Relaxed surfaces of BaRb2Mo2O8 (R-3m)

Miller indices refer to the conventional cell with roughly a = 6.2 Å, c = 22.0 Å. A slab's termination, or an adsorbate's site, needn't be the most stable one. Unless it was free, the lattice is the bulk crystal's, which may come from another functional.

A (0001) slab (2 Ba, 4 Mo, 16 O and 4 Rb atoms), relaxed in r2SCAN+rVV10 with the first 10 atoms held:
26
Lattice="5.9981 0 0 -2.9991 5.1945 0 0 0 29.3128" pbc="T T F"
Mo 0 0 12.487
O 0 1.675 13.056
O -1.548 4.357 13.056
O 1.548 4.357 13.056
Rb 2.999 1.732 13.989
Rb 0 3.463 15.324
O 1.451 0.838 16.257
O 4.547 0.838 16.257
O 2.999 3.519 16.257
Mo 0 0 16.826
Rb 0 0 8.055
O 2.999 0.063 8.871
O 1.554 2.566 8.871
O 4.444 2.566 8.871
Mo 2.999 1.732 9.457
O 0 0 10.72
Ba 0 3.463 10.939
O 2.999 1.732 11.223
O 0 3.463 18.09
Ba 2.999 1.732 18.373
O 0 0 18.593
Mo 0 3.463 19.855
O -1.445 2.629 20.441
O 1.445 2.629 20.441
O 0 5.131 20.441
Rb 0 0 21.258

A (01-18) slab (5 Ba, 10 Mo, 40 O and 10 Rb atoms), relaxed in r2SCAN+rVV10 with the first 25 atoms held:
65
Lattice="5.9981 0 0 0 15.6926 0 0 0 28.5077" pbc="T T F"
O 2.999 14.383 12.054
Mo 2.999 12.637 12.339
O 1.451 4.041 12.832
O 4.547 4.041 12.832
O 2.999 8.982 12.843
Rb 0 14.871 12.851
Rb 2.999 1.334 13.216
O 0 7.223 13.224
O 1.548 12.165 13.235
O 4.45 12.165 13.235
Mo 0 3.569 13.728
O 0 1.822 14.013
Ba 2.999 5.81 14.254
O 0 9.798 14.495
Mo 0 8.052 14.78
O 0 4.397 15.284
Rb 2.999 10.286 15.292
O 1.548 15.148 15.273
O 4.45 15.148 15.273
O 2.999 2.638 15.665
O 1.451 7.58 15.676
O 4.547 7.58 15.676
Rb 0 12.442 15.657
Mo 2.999 14.676 16.169
O 2.999 12.93 16.454
O 1.484 13.274 8.071
O 4.514 13.274 8.071
Rb 2.999 10.654 8.331
O 0 0.67 8.413
Mo 0 12.773 8.884
O 0 11.01 9.036
Ba 2.999 14.959 9.433
O 0 3.357 9.595
Mo 0 1.608 9.882
O 1.558 8.636 10.382
O 4.44 8.636 10.382
Rb 2.999 3.678 10.499
O 0 13.426 10.532
O 1.478 1.157 10.774
O 4.52 1.157 10.774
Rb 0 6.044 10.755
O 2.999 11.788 10.795
Mo 2.999 8.165 11.28
O 2.999 6.395 11.517
Ba 0 10.457 11.721
Ba 0 1.164 16.787
O 2.999 5.225 16.991
Mo 2.999 3.455 17.227
O 1.478 10.463 17.734
O 4.52 10.463 17.734
O 2.999 15.525 17.713
Rb 0 5.576 17.753
Rb 2.999 7.942 18.009
O 0 13.887 17.975
O 1.558 2.984 18.125
O 4.44 2.984 18.125
Mo 0 10.013 18.625
O 0 8.263 18.913
Ba 2.999 12.354 19.074
O 0 0.611 19.471
Mo 0 14.54 19.624
O 0 10.95 20.095
Rb 2.999 0.966 20.176
O 1.484 14.039 20.437
O 4.514 14.039 20.437

A (01-15) slab (4 Ba, 8 Mo, 32 O and 8 Rb atoms), relaxed in r2SCAN+rVV10 with the first 20 atoms held:
52
Lattice="5.9981 0 0 2.9991 11.3723 0 0 0 28.6233" pbc="T T F"
O 2.999 3.455 12.007
Rb 2.999 6.287 12.574
Mo 5.998 8.579 12.595
Ba 2.999 10.881 12.628
Mo 2.999 1.811 12.66
Rb 5.998 4.103 12.681
O 5.998 6.935 13.248
O 1.548 1.542 13.637
O 4.45 1.542 13.637
O 5.998 9.722 13.937
O 2.999 8.086 14.686
O 1.548 4.893 14.987
O 4.45 4.893 14.987
O 2.999 10.873 15.375
Rb 5.998 2.333 15.943
Rb 2.999 0.149 16.049
Mo 2.999 4.625 15.963
Ba 5.998 6.927 15.996
Mo 2.999 9.229 16.028
O 2.999 2.98 16.616
O 5.998 4.558 8.058
O 1.473 1.494 8.41
O 4.525 1.494 8.41
O 5.998 7.444 8.61
Rb 5.998 10.369 9.123
Mo 5.998 1.131 9.305
Ba 2.999 3.451 9.325
Mo 5.998 5.806 9.277
Rb 2.999 7.975 9.408
O 2.999 10.776 9.74
O 1.478 5.559 10.247
O 4.521 5.559 10.247
O 5.998 2.053 10.815
O 2.999 0.645 11.338
O 4.546 8.847 11.619
O 7.451 8.847 11.619
O 4.452 8.961 17.005
O 7.545 8.961 17.005
O 2.999 5.791 17.285
O 5.998 4.382 17.808
O 1.478 0.876 18.376
O 4.521 0.876 18.376
O 5.998 7.032 18.884
Rb 5.998 9.833 19.216
Mo 5.998 0.63 19.347
Ba 2.999 2.985 19.299
Mo 5.998 5.304 19.318
Rb 2.999 7.438 19.501
O 2.999 10.364 20.013
O 1.473 4.942 20.213
O 4.525 4.942 20.213
O 5.998 1.877 20.566

A (0001) slab (3 Ba, 6 Mo, 24 O and 6 Rb atoms), relaxed in r2SCAN+rVV10 with the first 15 atoms held:
39
Lattice="5.9981 0 0 -2.9991 5.1945 0 0 0 36.6868" pbc="T T F"
Rb 2.999 1.732 13.989
Rb 0 3.463 15.324
O 1.451 0.838 16.257
O 4.547 0.838 16.257
O 2.999 3.519 16.257
Mo 0 0 16.826
O 0 3.463 18.098
Ba 2.999 1.732 18.343
O 0 0 18.588
Mo 0 3.463 19.861
O -1.451 2.625 20.43
O 1.451 2.625 20.43
O 0 5.138 20.43
Rb 0 0 21.363
Rb 2.999 1.732 22.698
Rb 0 0 8.055
O 2.999 0.063 8.872
O 1.554 2.566 8.872
O 4.444 2.566 8.872
Mo 2.999 1.732 9.458
O 0 0 10.721
Ba 0 3.463 10.939
O 2.999 1.732 11.224
Mo 0 0 12.487
O 0 1.674 13.054
O -1.549 4.357 13.054
O 1.549 4.357 13.054
O 0 1.789 23.633
O -1.45 4.3 23.633
O 1.45 4.3 23.633
Mo 0 3.463 24.2
O 2.999 1.732 25.463
Ba 0 0 25.748
O 0 3.463 25.966
Mo 2.999 1.732 27.229
O 1.554 0.897 27.815
O 4.444 0.897 27.815
O 2.999 3.4 27.815
Rb 0 3.463 28.632
